Relaxed structures from a DFT study of the Al-rich antiphase boundary on (1 0 0) with displacement vector 1/2[1 -1 1] in CsCl-type IrAl

They can include metastable forms and reference structures, such as a clean host or a free molecule. Learned potentials proposed many of the starting structures, and made any amorphous part.

The faulted cell (Al16Ir14), relaxed in r2SCAN:
30
Lattice="2.9936 0 -0.0001 0 2.9936 0 -0.0013 0.0007 44.8541" pbc="T T T"
Ir 0 0 0
Al 1.496 1.497 1.498
Ir 2.993 0 2.996
Al 1.496 1.497 4.493
Ir 2.993 0 5.997
Al 1.496 1.497 7.482
Ir 2.993 0 9.033
Al 1.496 1.497 10.388
Al 2.992 0 12.04
Ir 1.495 1.497 13.395
Al 2.993 0.001 14.945
Ir 1.496 1.498 16.43
Al 2.992 0.001 17.934
Ir 1.495 1.498 19.431
Al 2.992 0.001 20.929
Ir 1.496 1.497 22.427
Al 2.992 0.001 23.925
Ir 1.496 1.497 25.423
Al 2.992 0.001 26.92
Ir 1.495 1.497 28.424
Al 2.992 0.001 29.909
Ir 1.496 1.498 31.459
Al -0.001 0.001 32.814
Al 1.495 1.498 34.466
Ir 2.992 0.001 35.821
Al 1.495 1.498 37.372
Ir 2.992 0.001 38.857
Al 1.495 1.498 40.361
Ir 2.992 0.001 41.857
Al 1.495 1.498 43.356
